Relaxed surfaces of CsC6 (R-3m)

Miller indices refer to the conventional cell with roughly a = 5.0 Å, c = 67.5 Å. A slab's termination, or an adsorbate's site, needn't be the most stable one. Unless it was free, the lattice is the bulk crystal's, which may come from another functional.

A (0001) slab (24 C and 4 Cs atoms), relaxed in r2SCAN with the first 10 atoms held:
28
Lattice="4.9515 0 0 -2.4757 4.2881 0 0 0 36.3231" pbc="T T F"
Cs 0 0 14.234
C 1.237 0.714 17.25
C 3.715 0.714 17.25
C 0 1.428 17.25
C 2.476 1.429 17.244
C 0 2.859 17.244
C 2.476 2.86 17.25
C -1.239 3.574 17.25
C 1.239 3.574 17.25
Cs 0 0 20.284
Cs 0 0 8.188
C 1.237 0.714 11.21
C 3.715 0.714 11.21
C 0 1.428 11.21
C 2.476 1.429 11.214
C 0 2.859 11.214
C 2.476 2.86 11.21
C -1.239 3.574 11.21
C 1.239 3.574 11.21
Cs 0 2.859 25.101
C 0 0 28.152
C 2.476 0 28.167
C 0 1.43 28.167
C 2.476 1.429 28.152
C -1.238 2.144 28.167
C 1.238 2.144 28.167
C -1.238 3.573 28.167
C 1.238 3.573 28.167

A (1 0 -1 19) slab (96 C and 16 Cs atoms), relaxed in r2SCAN with the first 42 atoms held:
112
Lattice="4.9515 0 0 -2.4757 35.5587 0 0 0 27.4466" pbc="T T F"
C 0 4.373 11.872
C 2.476 4.37 11.877
C 0 13.724 11.877
C 2.476 13.725 11.878
Cs 0 0.227 12.348
C 1.239 4.915 12.338
C 3.713 4.915 12.338
C -1.237 23.626 12.341
C 1.237 23.626 12.341
Cs 2.476 28.315 12.33
C 0 14.817 12.801
C 2.476 14.818 12.801
C 0 24.172 12.802
C 2.476 24.169 12.807
C 1.239 6.006 13.26
C 3.713 6.006 13.26
Cs 0 10.683 13.263
C 1.239 15.363 13.262
C 3.713 15.363 13.262
C 0 6.556 13.717
C 2.476 6.551 13.721
C 0 25.261 13.73
C 2.476 25.265 13.726
C 1.239 16.454 14.184
C 3.713 16.454 14.184
Cs 0 21.134 14.183
C -1.239 25.811 14.187
C 1.239 25.811 14.187
C 0 7.645 14.645
C 2.476 7.648 14.64
C 0 17 14.646
C 2.476 16.999 14.645
Cs 2.476 3.502 15.116
C 1.237 8.19 15.106
C 3.715 8.19 15.106
C -1.239 26.901 15.109
C 1.239 26.901 15.109
Cs 0 31.59 15.098
C 0 18.093 15.569
C 2.476 18.092 15.569
C 0 27.444 15.575
C 2.476 27.447 15.57
Cs 0 18.14 5.719
Cs 0 34.233 7.673
C 2.476 18.681 8.176
C 0 18.545 8.399
C -1.24 19.188 8.712
C 1.24 19.188 8.712
Cs 2.476 6.622 9.136
Cs 0 24.666 9.233
C 0 0.883 9.287
C 2.476 0.897 9.356
C 1.236 9.357 9.461
C 3.716 9.357 9.461
Cs 2.476 16.154 9.576
C -1.24 20.339 9.602
C 1.24 20.339 9.602
C 1.234 1.516 9.691
C 3.717 1.516 9.691
C 2.476 10.047 9.693
C 0 10.053 9.675
C 2.476 20.899 10.037
C 0 20.881 10.054
C 0 11.396 10.228
C 2.476 11.382 10.262
C 1.235 2.715 10.517
C 3.717 2.715 10.517
C 1.238 12.013 10.591
C 3.713 12.013 10.591
C 0 3.278 10.954
C 2.476 3.264 10.966
C 0 21.984 10.968
C 2.476 22.001 10.951
C 1.239 13.179 11.423
C 3.713 13.179 11.423
C -1.239 22.537 11.419
C 1.239 22.537 11.419
C 1.239 9.28 16.028
C 3.713 9.28 16.028
C -1.239 18.637 16.024
C 1.239 18.637 16.024
C 0 9.833 16.478
C 2.476 9.815 16.495
C 0 28.538 16.493
C 2.476 28.553 16.481
C -1.238 19.803 16.855
C 1.238 19.803 16.855
C -1.235 29.102 16.93
C 1.235 29.102 16.93
C 0 20.421 17.219
C 2.476 20.435 17.185
C 0 10.935 17.393
C 2.476 10.918 17.409
C 1.24 11.477 17.844
C 3.711 11.477 17.844
C 0 21.764 17.772
C 2.476 21.769 17.753
C -1.234 30.301 17.756
C 1.234 30.301 17.756
Cs 2.476 15.663 17.871
C -1.236 22.46 17.986
C 1.236 22.46 17.986
C 2.476 30.919 18.091
Cs 0 7.151 18.214
C 0 30.934 18.16
Cs 2.476 25.194 18.311
C 1.24 12.629 18.734
C 3.711 12.629 18.734
C 0 13.272 19.047
C 2.476 13.135 19.271
Cs 2.476 33.143 19.773
Cs 0 13.677 21.728

A (0001) slab (24 C and 4 Cs atoms), relaxed in r2SCAN:
28
Lattice="4.9515 0 0 -2.4757 4.2881 0 0 0 34.5244" pbc="T T F"
Cs 0 0 8.19
C 1.237 0.714 11.222
C 3.715 0.714 11.222
C 0 1.428 11.222
C 2.476 1.429 11.228
C 0 2.859 11.228
C 2.476 2.86 11.222
C -1.239 3.574 11.222
C 1.239 3.574 11.222
Cs 0 0 14.239
C 1.237 0.714 17.262
C 3.715 0.714 17.262
C 0 1.428 17.262
C 2.476 1.429 17.262
C 0 2.859 17.262
C 2.476 2.86 17.262
C -1.239 3.574 17.262
C 1.239 3.574 17.262
Cs 0 0 20.285
C 1.237 0.714 23.302
C 3.715 0.714 23.302
C 0 1.428 23.302
C 2.476 1.429 23.297
C 0 2.859 23.297
C 2.476 2.86 23.302
C -1.239 3.574 23.302
C 1.239 3.574 23.302
Cs 0 0 26.334

A (01-15) slab (72 C and 12 Cs atoms), relaxed in r2SCAN with the first 42 atoms held:
84
Lattice="4.9515 0 0 2.4757 24.0403 0 0 0 30.8856" pbc="T T F"
C 1.237 3.427 12.462
C 3.715 3.427 12.462
Cs 4.951 11.554 12.746
C 2.476 21.066 12.712
C 4.951 21.066 12.713
C 3.715 14.663 12.966
C 6.188 14.663 12.966
C 1.237 3.003 13.825
C 3.715 3.003 13.825
Cs 4.951 6.112 14.046
C 2.476 20.641 14.078
C 4.951 20.641 14.079
C 3.715 14.239 14.33
C 6.188 14.239 14.33
C 2.476 2.785 14.507
C 4.951 2.791 14.507
Cs 4.951 17.331 14.544
C 3.715 20.428 14.761
C 6.188 20.428 14.761
C 2.476 14.032 15.014
C 4.951 14.027 15.011
C 2.476 2.365 15.874
C 4.951 2.36 15.871
C 3.715 20.004 16.125
C 6.188 20.004 16.125
Cs 4.951 23.101 16.341
C 2.476 13.601 16.378
C 4.951 13.606 16.379
C 1.239 2.153 16.556
C 3.713 2.153 16.556
Cs 2.476 10.279 16.84
C 2.476 19.791 16.808
C 4.951 19.791 16.806
C 3.713 13.389 17.06
C 6.19 13.389 17.06
C 1.239 1.728 17.92
C 3.713 1.728 17.92
Cs 2.476 4.838 18.14
C 2.476 19.366 18.173
C 4.951 19.366 18.172
C 3.713 12.964 18.424
C 6.19 12.964 18.424
Cs 2.476 16.167 5.736
Cs 2.476 19.985 8.103
C 4.951 16.666 8.324
C 2.476 16.728 8.401
C 3.718 16.393 9.02
C 6.185 16.393 9.02
Cs 4.951 1.363 9.797
C 4.951 22.036 9.983
C 2.476 22.135 10.042
C 3.717 15.77 10.335
C 6.186 15.77 10.335
C 3.716 21.838 10.695
C 6.187 21.838 10.695
C 2.476 15.478 10.978
C 4.951 15.467 10.977
C 2.476 3.504 11.728
C 4.951 3.644 11.767
C 3.715 21.314 12.048
C 6.188 21.314 12.048
C 2.476 14.918 12.299
C 4.951 14.909 12.297
C 2.476 1.482 18.589
C 4.951 1.474 18.586
C 3.715 19.118 18.837
C 6.188 19.118 18.837
C 2.476 12.748 19.118
C 4.951 12.888 19.157
C 2.476 0.925 19.908
C 4.951 0.914 19.907
C 3.716 18.594 20.19
C 6.187 18.594 20.19
C 1.241 0.621 20.551
C 3.71 0.621 20.551
C 2.476 18.297 20.844
C 4.951 18.396 20.903
Cs 2.476 15.029 21.089
C 1.242 -0.001 21.865
C 3.709 -0.001 21.865
C 2.476 23.704 22.484
C 4.951 23.766 22.561
Cs 2.476 20.447 22.783
Cs 4.951 0.224 25.149

A (01-15) slab (120 C and 20 Cs atoms), relaxed in r2SCAN with the first 42 atoms held:
140
Lattice="4.9515 0 0 2.4757 24.0403 0 0 0 39.0741" pbc="T T F"
C 1.239 2.153 16.556
C 3.713 2.153 16.556
Cs 2.476 10.279 16.84
C 2.476 19.791 16.808
C 4.951 19.791 16.806
C 3.713 13.389 17.06
C 6.19 13.389 17.06
C 1.239 1.728 17.92
C 3.713 1.728 17.92
Cs 2.476 4.838 18.14
C 2.476 19.366 18.173
C 4.951 19.366 18.172
C 3.713 12.964 18.424
C 6.19 12.964 18.424
C 2.476 1.516 18.601
C 4.951 1.51 18.601
Cs 2.476 16.056 18.639
C 3.713 19.153 18.855
C 6.19 19.153 18.855
C 2.476 12.752 19.106
C 4.951 12.757 19.108
C 2.476 1.085 19.966
C 4.951 1.09 19.968
C 3.713 18.729 20.219
C 6.19 18.729 20.219
Cs 2.476 21.826 20.435
C 2.476 12.332 20.473
C 4.951 12.326 20.473
C 1.237 0.878 20.65
C 3.715 0.878 20.65
Cs 4.951 9.004 20.934
C 2.476 18.517 20.901
C 4.951 18.516 20.902
C 3.715 12.114 21.155
C 6.188 12.114 21.155
C 1.237 0.453 22.014
C 3.715 0.453 22.014
Cs 4.951 3.563 22.234
C 2.476 18.091 22.267
C 4.951 18.091 22.268
C 1.237 11.689 22.518
C 3.715 11.689 22.518
Cs 2.476 16.054 5.861
Cs 2.476 20.172 7.701
C 4.951 16.606 8.329
C 2.476 16.75 8.455
C 3.716 16.294 8.999
C 6.187 16.294 8.999
Cs 4.951 0.843 9.197
C 4.951 21.947 9.965
C 2.476 21.967 9.995
Cs 4.951 5.436 10.305
C 3.715 15.603 10.287
C 6.188 15.603 10.287
C 3.715 21.734 10.676
C 6.188 21.734 10.676
C 2.476 15.337 10.945
C 4.951 15.317 10.939
Cs 4.951 18.556 10.883
C 4.951 3.052 11.641
C 2.476 3.212 11.629
Cs 4.951 11.674 12.137
C 3.714 21.283 12.068
C 6.189 21.283 12.068
C 2.476 14.84 12.288
C 4.951 14.858 12.297
C 1.239 3.081 12.357
C 3.712 3.081 12.357
Cs 2.476 0.135 12.675
C 2.476 21.068 12.744
C 4.951 21.063 12.748
C 3.713 14.632 12.969
C 6.19 14.632 12.969
C 1.239 2.9 13.806
C 3.712 2.9 13.806
C 2.476 20.636 14.106
C 4.951 20.634 14.108
C 3.714 14.197 14.328
C 6.189 14.197 14.328
C 4.951 2.737 14.497
C 2.476 2.765 14.505
C 3.713 20.424 14.78
C 6.19 20.424 14.78
C 2.476 13.982 15.003
C 4.951 13.993 15.007
C 2.476 2.368 15.881
C 4.951 2.368 15.88
C 3.713 20 16.136
C 6.19 20 16.136
C 2.476 13.587 16.375
C 4.951 13.584 16.375
C 2.476 0.258 22.699
C 4.951 0.255 22.699
C 3.713 17.882 22.938
C 6.19 17.882 22.938
C 2.476 11.474 23.194
C 4.951 11.474 23.194
C 2.476 23.9 24.071
C 4.951 23.889 24.067
C 3.713 17.458 24.294
C 6.19 17.458 24.294
C 2.476 11.105 24.577
C 4.951 11.077 24.569
C 3.714 23.685 24.746
C 6.189 23.685 24.746
C 2.476 17.246 24.968
C 4.951 17.248 24.966
C 1.237 10.942 25.268
C 3.715 10.942 25.268
C 3.713 23.25 26.105
C 6.19 23.25 26.105
C 2.476 16.814 26.33
C 4.951 16.819 26.326
Cs 4.951 13.707 26.399
C 1.237 10.761 26.717
C 3.715 10.761 26.717
C 2.476 23.042 26.786
C 4.951 23.024 26.777
Cs 2.476 2.168 26.937
C 3.714 16.599 27.006
C 6.189 16.599 27.006
C 4.951 10.63 27.445
C 2.476 10.79 27.433
C 2.476 22.545 28.129
C 4.951 22.566 28.135
Cs 4.951 19.326 28.191
C 3.715 16.149 28.398
C 6.188 16.149 28.398
Cs 2.476 8.405 28.769
C 3.715 22.28 28.787
C 6.188 22.28 28.787
C 2.476 15.915 29.079
C 4.951 15.935 29.109
Cs 2.476 12.998 29.877
C 3.716 21.588 30.075
C 6.187 21.588 30.075
C 2.476 21.132 30.619
C 4.951 21.276 30.745
Cs 2.476 17.71 31.373
Cs 2.476 21.829 33.213

A (10-14) slab (72 C and 12 Cs atoms), relaxed in r2SCAN with the first 34 atoms held:
84
Lattice="4.9515 0 0 0 23.6548 0 0 0 30.3923" pbc="T T F"
C 1.237 5.686 13.044
C 3.715 5.686 13.044
Cs 0 8.803 13.003
Cs 2.476 13.815 13.228
C 1.239 16.932 13.187
C 3.713 16.932 13.187
C 0 23.31 13.81
C 2.476 23.309 13.809
C 0 17.111 13.88
C 2.476 17.105 13.88
C 1.237 6.031 14.43
C 3.715 6.031 14.43
Cs 0 2.932 14.466
C 1.237 23.482 14.503
C 3.715 23.482 14.503
C 0 6.204 15.123
C 2.476 6.199 15.125
C 0 17.451 15.27
C 2.476 17.456 15.267
C 1.237 0.173 15.889
C 3.715 0.173 15.889
Cs 0 20.723 15.927
C 1.237 17.623 15.963
C 3.715 17.623 15.963
C 0 6.544 16.512
C 2.476 6.55 16.512
C 0 0.345 16.582
C 2.476 0.346 16.583
C 1.239 6.723 17.205
C 3.713 6.723 17.205
Cs 2.476 9.84 17.164
C 1.237 17.969 17.348
C 3.715 17.969 17.348
Cs 0 14.852 17.389
Cs 2.476 4.562 5.752
Cs 2.476 0.628 7.959
C 0 3.919 8.309
C 2.476 3.852 8.382
C 1.233 4.158 9.017
C 3.718 4.158 9.017
Cs 2.476 18.832 9.139
C 0 22.041 9.672
C 2.476 21.963 9.722
C 1.234 4.717 10.36
C 3.717 4.717 10.36
C 1.234 22.208 10.393
C 3.717 22.208 10.393
C 0 4.988 11.016
C 2.476 4.977 11.017
C 0 16.672 11.022
C 2.476 16.534 11.054
C 1.237 16.668 11.754
C 3.715 16.668 11.754
C 1.236 22.664 11.77
C 3.715 22.664 11.77
C 0 5.477 12.363
C 2.476 5.468 12.365
C 0 22.893 12.443
C 2.476 22.887 12.443
C 0 0.762 17.95
C 2.476 0.768 17.95
C 0 18.178 18.029
C 2.476 18.187 18.028
C 1.236 0.991 18.622
C 3.715 0.991 18.622
C 1.237 6.987 18.638
C 3.715 6.987 18.638
C 2.476 7.12 19.339
C 0 6.983 19.37
C 0 18.667 19.376
C 2.476 18.678 19.376
C 1.234 1.447 19.999
C 3.717 1.447 19.999
C 1.234 18.938 20.033
C 3.717 18.938 20.033
C 0 1.614 20.72
C 2.476 1.692 20.671
Cs 2.476 4.823 21.253
C 1.233 19.497 21.376
C 3.718 19.497 21.376
C 2.476 19.802 22.01
C 0 19.736 22.083
Cs 2.476 23.027 22.433
Cs 2.476 19.092 24.641

A (10-14) slab (120 C and 20 Cs atoms), relaxed in r2SCAN with the first 34 atoms held:
140
Lattice="4.9515 0 0 0 23.6548 0 0 0 38.7143" pbc="T T F"
C 1.239 6.723 17.205
C 3.713 6.723 17.205
Cs 2.476 9.84 17.164
C 1.237 17.969 17.348
C 3.715 17.969 17.348
Cs 0 14.852 17.389
C 0 0.691 17.97
C 2.476 0.691 17.971
C 0 18.141 18.041
C 2.476 18.147 18.041
Cs 2.476 3.969 18.627
C 1.239 7.068 18.591
C 3.713 7.068 18.591
C 1.239 0.864 18.664
C 3.713 0.864 18.664
C 0 7.235 19.286
C 2.476 7.24 19.284
C 0 18.492 19.428
C 2.476 18.487 19.431
C 1.239 1.209 20.05
C 3.713 1.209 20.05
C 1.239 18.66 20.124
C 3.713 18.66 20.124
Cs 2.476 21.759 20.088
C 0 1.382 20.744
C 2.476 1.382 20.743
C 0 7.587 20.673
C 2.476 7.581 20.673
Cs 0 10.876 21.325
C 1.237 7.759 21.366
C 3.715 7.759 21.366
Cs 2.476 15.888 21.55
C 1.239 19.005 21.509
C 3.713 19.005 21.509
Cs 2.476 4.762 5.873
Cs 2.476 0.54 7.467
C 0 4.037 8.297
C 2.476 3.888 8.413
Cs 2.476 19.419 8.687
C 1.236 4.309 8.984
C 3.716 4.309 8.984
Cs 2.476 14.8 9.479
C 0 22.278 9.626
C 2.476 22.265 9.654
C 1.236 4.925 10.309
C 3.715 4.925 10.309
C 1.236 22.448 10.349
C 3.715 22.448 10.349
Cs 0 1.945 10.747
C 0 5.174 10.976
C 2.476 5.152 10.981
C 0 16.884 10.982
C 2.476 17.048 11.006
C 1.236 16.967 11.717
C 3.715 16.967 11.717
C 1.237 22.808 11.767
C 3.714 22.808 11.767
Cs 0 19.885 12.226
C 0 5.553 12.359
C 2.476 5.569 12.352
Cs 0 8.751 12.44
C 0 22.985 12.459
C 2.476 22.98 12.455
C 1.239 5.737 13.044
C 3.713 5.737 13.044
C 1.236 17.049 13.175
C 3.715 17.049 13.175
C 0 23.328 13.844
C 2.476 23.326 13.842
C 0 17.135 13.881
C 2.476 17.164 13.874
C 1.238 6.085 14.427
C 3.714 6.085 14.427
C 1.239 23.496 14.527
C 3.713 23.496 14.527
C 0 6.246 15.118
C 2.476 6.257 15.115
C 0 17.443 15.28
C 2.476 17.442 15.279
C 1.238 0.181 15.907
C 3.714 0.181 15.907
C 1.238 17.616 15.967
C 3.713 17.616 15.967
C 0 6.57 16.509
C 2.476 6.566 16.509
C 0 0.35 16.59
C 2.476 0.35 16.59
C 0 1.723 22.124
C 2.476 1.723 22.124
C 0 19.158 22.205
C 2.476 19.162 22.205
C 1.238 8.111 22.747
C 3.713 8.111 22.747
C 1.238 1.892 22.808
C 3.714 1.892 22.808
C 0 8.285 23.434
C 2.476 8.286 23.436
C 0 19.482 23.596
C 2.476 19.47 23.6
C 1.239 2.232 24.187
C 3.713 2.232 24.187
C 1.238 19.642 24.287
C 3.714 19.642 24.287
C 0 8.592 24.833
C 2.476 8.564 24.84
C 0 2.4 24.87
C 2.476 2.402 24.872
C 1.236 8.679 25.539
C 3.715 8.679 25.539
C 1.239 19.991 25.671
C 3.713 19.991 25.671
C 0 2.743 26.255
C 2.476 2.748 26.26
Cs 0 16.977 26.274
C 0 20.175 26.356
C 2.476 20.158 26.362
Cs 0 5.843 26.488
C 1.237 2.92 26.947
C 3.714 2.92 26.947
C 1.236 8.761 26.998
C 3.715 8.761 26.998
C 2.476 8.679 27.709
C 0 8.844 27.732
C 0 20.554 27.738
C 2.476 20.576 27.733
Cs 0 0.128 27.968
C 1.236 3.28 28.366
C 3.715 3.28 28.366
C 1.236 20.803 28.405
C 3.715 20.803 28.405
C 0 3.449 29.088
C 2.476 3.463 29.06
Cs 2.476 10.928 29.236
C 1.236 21.419 29.73
C 3.716 21.419 29.73
Cs 2.476 6.309 30.027
C 2.476 21.839 30.302
C 0 21.691 30.418
Cs 2.476 1.533 31.247
Cs 2.476 20.966 32.841

A (0 1 -1 11) slab (72 C and 12 Cs atoms), relaxed in r2SCAN with the first 36 atoms held:
84
Lattice="4.9515 0 0 2.4757 27.8222 0 0 0 26.8709" pbc="T T F"
C 2.476 20.78 11.206
C 4.951 20.776 11.202
Cs 2.476 11.073 11.487
Cs 4.951 3.659 11.605
Cs 4.951 24.071 11.728
Cs 2.476 16.657 11.846
C 2.476 6.95 12.127
C 4.951 6.954 12.132
C 2.476 27.372 12.256
C 4.951 27.372 12.257
C 2.476 19.967 12.383
C 4.951 19.972 12.385
C 1.237 6.55 12.721
C 3.715 6.55 12.721
C 3.715 26.968 12.846
C 6.188 26.968 12.846
C 3.713 19.563 12.972
C 6.19 19.563 12.972
C 1.237 5.743 13.899
C 3.715 5.743 13.899
C 3.715 26.161 14.025
C 6.188 26.161 14.025
C 3.713 18.756 14.15
C 6.19 18.756 14.15
C 2.476 5.335 14.486
C 4.951 5.34 14.488
C 2.476 25.757 14.615
C 4.951 25.757 14.614
C 2.476 18.353 14.739
C 4.951 18.357 14.743
Cs 4.951 8.65 15.025
Cs 2.476 1.235 15.143
Cs 2.476 21.648 15.265
Cs 4.951 14.233 15.384
C 2.476 4.531 15.669
C 4.951 4.527 15.665
Cs 4.951 24.415 6.836
Cs 4.951 4.353 6.973
C 2.476 9.682 8.828
C 4.951 2.202 8.865
C 2.476 2.257 8.864
C 4.951 9.741 8.928
C 2.476 22.638 8.957
C 4.951 22.595 8.984
C 1.239 9.149 9.295
C 3.712 9.149 9.295
C 1.243 1.713 9.381
C 3.709 1.713 9.381
C 3.708 22.115 9.499
C 6.195 22.115 9.499
C 1.237 8.158 10.365
C 3.715 8.158 10.365
C 1.242 0.776 10.497
C 3.709 0.776 10.497
C 3.709 21.191 10.624
C 6.194 21.191 10.624
C 2.476 7.742 10.937
C 4.951 7.753 10.949
C 2.476 0.363 11.081
C 4.951 0.358 11.07
C 2.476 24.949 15.8
C 4.951 24.943 15.79
C 2.476 17.554 15.922
C 4.951 17.564 15.934
C 1.234 4.116 16.247
C 3.718 4.116 16.247
C 3.718 24.531 16.374
C 6.185 24.531 16.374
C 3.713 17.148 16.506
C 6.19 17.148 16.506
C 1.232 3.191 17.372
C 3.719 3.191 17.372
C 3.719 23.594 17.49
C 6.184 23.594 17.49
C 3.715 16.157 17.576
C 6.188 16.157 17.576
C 2.476 2.711 17.887
C 4.951 2.669 17.914
C 2.476 15.565 17.943
C 4.951 15.624 18.043
C 4.951 23.05 18.007
C 2.476 23.105 18.006
Cs 2.476 20.953 19.898
Cs 2.476 0.892 20.035

A (01-18) slab (72 C and 12 Cs atoms), relaxed in r2SCAN with the first 34 atoms held:
84
Lattice="4.9515 0 0 0 25.6441 0 0 0 28.908" pbc="T T F"
Cs 0 13.7 12.328
C 0 17.052 12.402
C 2.476 17.058 12.404
C 0 4.767 12.667
C 2.476 4.762 12.666
Cs 0 8.12 12.742
C 1.237 16.734 13.042
C 3.715 16.734 13.042
C 1.239 23.414 13.174
C 3.713 23.414 13.174
C 0 23.095 13.814
C 2.476 23.095 13.813
Cs 2.476 0.793 13.882
C 0 4.125 13.945
C 2.476 4.129 13.949
C 1.237 16.097 14.32
C 3.715 16.097 14.32
C 1.239 3.811 14.588
C 3.713 3.811 14.588
C 0 15.779 14.959
C 2.476 15.783 14.963
Cs 0 19.115 15.026
C 0 22.457 15.095
C 2.476 22.457 15.094
C 1.237 22.138 15.734
C 3.715 22.138 15.734
C 1.239 3.174 15.866
C 3.713 3.174 15.866
Cs 2.476 11.787 16.166
C 0 15.146 16.242
C 2.476 15.14 16.241
C 0 2.85 16.504
C 2.476 2.855 16.506
Cs 2.476 6.208 16.58
Cs 2.476 7.922 5.654
C 1.238 6.808 8.07
C 3.713 6.808 8.07
Cs 0 2.87 8.44
C 0 6.538 8.739
C 2.476 6.527 8.745
Cs 2.476 20.962 9.598
C 1.24 0.414 9.78
C 3.712 0.414 9.78
C 0 5.966 10.077
C 2.476 5.96 10.081
C 0 25.533 10.286
C 2.476 25.52 10.271
C 1.238 5.669 10.728
C 3.714 5.669 10.728
C 1.237 18.423 10.704
C 3.714 18.423 10.704
C 0 17.919 11.228
C 2.476 17.919 11.235
C 2.476 24.545 11.348
C 0 24.568 11.371
C 1.238 24.136 11.938
C 3.714 24.136 11.938
C 1.238 5.065 12.026
C 3.714 5.065 12.026
C 1.238 14.843 16.882
C 3.714 14.843 16.882
C 1.238 21.416 16.97
C 3.713 21.416 16.97
C 2.476 20.984 17.537
C 0 21.007 17.56
C 0 1.989 17.673
C 2.476 1.989 17.68
C 1.238 1.484 18.204
C 3.713 1.484 18.204
C 1.238 14.239 18.181
C 3.714 14.239 18.181
C 0 20.032 18.637
C 2.476 20.019 18.622
C 0 13.948 18.827
C 2.476 13.942 18.831
C 1.236 19.493 19.128
C 3.715 19.493 19.128
Cs 0 24.589 19.31
C 0 13.38 20.163
C 2.476 13.37 20.169
Cs 2.476 17.038 20.468
C 1.238 13.099 20.838
C 3.714 13.099 20.838
Cs 0 11.985 23.254

A (0 1 -1 11) slab (72 C and 12 Cs atoms), relaxed in r2SCAN with the first 28 atoms held:
84
Lattice="4.9515 0 0 2.4757 27.8222 0 0 0 26.0661" pbc="T T F"
C 1.237 4.578 11.728
C 3.715 4.578 11.728
C 3.715 24.995 11.853
C 6.188 24.995 11.853
C 3.713 17.591 11.979
C 6.19 17.591 11.979
C 2.476 4.169 12.315
C 4.951 4.174 12.317
C 2.476 24.591 12.443
C 4.951 24.592 12.442
C 2.476 17.187 12.568
C 4.951 17.191 12.572
Cs 4.951 7.485 12.853
Cs 2.476 0.07 12.972
Cs 2.476 20.483 13.094
Cs 4.951 13.068 13.213
C 2.476 3.365 13.498
C 4.951 3.361 13.494
C 2.476 23.783 13.624
C 4.951 23.783 13.623
C 4.951 16.378 13.749
C 2.476 16.383 13.751
C 1.239 2.961 14.087
C 3.713 2.961 14.087
C 3.713 23.379 14.213
C 6.19 23.379 14.213
C 3.715 15.975 14.338
C 6.188 15.975 14.338
Cs 2.476 8.565 6.016
Cs 2.476 20.201 6.049
Cs 4.951 2.922 7.965
C 1.238 6.958 8.12
C 3.713 6.958 8.12
C 2.476 6.562 8.733
C 4.951 6.573 8.729
C 3.714 20.364 8.669
C 6.189 20.364 8.669
C 1.238 0.259 8.841
C 3.714 0.259 8.841
Cs 4.951 23.202 8.898
C 2.476 19.872 9.202
C 4.951 19.887 9.209
C 2.476 27.49 9.276
C 4.951 27.485 9.259
C 4.951 5.78 9.95
C 2.476 5.775 9.954
C 2.476 26.392 10.227
C 4.951 26.38 10.206
C 2.476 18.892 10.279
C 4.951 18.927 10.308
C 1.238 5.38 10.542
C 3.714 5.38 10.542
C 3.713 25.891 10.733
C 6.19 25.891 10.733
C 3.714 18.453 10.835
C 6.189 18.453 10.835
C 1.237 2.1 15.231
C 3.714 2.1 15.231
C 3.714 22.484 15.333
C 6.189 22.484 15.333
C 3.714 15.172 15.524
C 6.189 15.172 15.524
C 4.951 1.625 15.758
C 2.476 1.66 15.787
C 4.951 21.982 15.839
C 2.476 21.994 15.86
C 2.476 14.777 16.112
C 4.951 14.772 16.117
C 2.476 20.89 16.807
C 4.951 20.884 16.79
C 2.476 0.68 16.864
C 4.951 0.666 16.857
C 3.714 20.293 17.225
C 6.189 20.293 17.225
Cs 2.476 25.173 17.168
C 2.476 13.99 17.333
C 4.951 13.979 17.337
C 1.237 0.188 17.397
C 3.714 0.188 17.397
C 1.238 13.595 17.946
C 3.713 13.595 17.946
Cs 4.951 17.631 18.101
Cs 2.476 0.352 20.017
Cs 2.476 11.987 20.05

A (0 1 -1 20) slab (96 C and 16 Cs atoms), relaxed in r2SCAN with the first 56 atoms held:
112
Lattice="4.9515 0 0 0 36.662 0 0 0 30.5282" pbc="T T F"
C 0 19.144 12.809
C 2.476 19.148 12.812
C 1.239 36.545 12.794
C 3.713 36.545 12.794
Cs 0 4.558 12.908
C 1.239 9.237 13.026
C 3.713 9.237 13.026
C 0 8.679 13.474
C 2.476 8.68 13.474
Cs 0 30.745 13.559
C 0 18.031 13.709
C 2.476 18.029 13.703
C 1.239 35.432 13.688
C 3.713 35.432 13.688
C 0 34.877 14.14
C 2.476 34.875 14.135
C 1.237 17.475 14.156
C 3.715 17.475 14.156
Cs 2.476 22.161 14.284
C 0 7.564 14.37
C 2.476 7.565 14.369
C 1.237 7.007 14.817
C 3.715 7.007 14.817
Cs 2.476 11.686 14.936
C 1.237 16.361 15.05
C 3.715 16.361 15.05
C 0 33.758 15.031
C 2.476 33.763 15.035
C 0 15.804 15.497
C 2.476 15.8 15.493
C 1.237 33.202 15.478
C 3.715 33.202 15.478
Cs 2.476 1.215 15.592
C 1.237 5.893 15.711
C 3.715 5.893 15.711
C 0 5.337 16.158
C 2.476 5.336 16.159
Cs 2.476 27.401 16.244
C 0 14.685 16.388
C 2.476 14.688 16.393
C 1.237 32.088 16.373
C 3.715 32.088 16.373
C 1.239 14.131 16.84
C 3.713 14.131 16.84
C 0 31.531 16.82
C 2.476 31.534 16.825
Cs 0 18.818 16.969
C 0 4.221 17.054
C 2.476 4.22 17.055
C 1.239 3.663 17.502
C 3.713 3.663 17.502
Cs 0 8.342 17.62
C 1.239 13.017 17.734
C 3.713 13.017 17.734
C 0 30.419 17.72
C 2.476 30.415 17.716
Cs 0 6.396 6.148
C 1.238 5.751 8.694
C 3.713 5.751 8.694
C 0 5.123 9.056
C 2.476 5.135 9.067
Cs 2.476 8.406 9.73
C 0 3.862 9.788
C 2.476 3.892 9.832
C 1.239 3.277 10.187
C 3.713 3.277 10.187
Cs 2.476 34.34 10.671
Cs 0 15.906 10.932
C 1.238 2.109 11.016
C 3.714 2.109 11.016
C 1.24 13.102 11.117
C 3.712 13.102 11.117
C 0 12.412 11.349
C 2.476 12.408 11.333
C 0 1.543 11.442
C 2.476 1.558 11.462
C 0 11.069 11.911
C 2.476 11.061 11.886
C 1.237 10.434 12.234
C 3.714 10.434 12.234
C 0 0.433 12.343
C 2.476 0.439 12.348
C 1.238 19.82 12.526
C 3.713 19.82 12.526
C 1.238 29.742 18.002
C 3.713 29.742 18.002
C 0 12.467 18.185
C 2.476 12.462 18.18
C 1.237 2.467 18.294
C 3.714 2.467 18.294
C 0 1.831 18.617
C 2.476 1.84 18.642
C 2.476 11.342 19.066
C 0 11.358 19.087
C 0 0.488 19.18
C 2.476 0.492 19.195
C 1.24 36.461 19.411
C 3.712 36.461 19.411
C 1.238 10.791 19.512
C 3.714 10.791 19.512
Cs 0 33.657 19.596
Cs 2.476 15.223 19.857
C 1.239 9.624 20.341
C 3.713 9.624 20.341
C 0 9.039 20.741
C 2.476 9.009 20.696
Cs 2.476 4.495 20.798
C 0 7.778 21.472
C 2.476 7.766 21.461
C 1.238 7.15 21.835
C 3.713 7.15 21.835
Cs 0 6.505 24.38
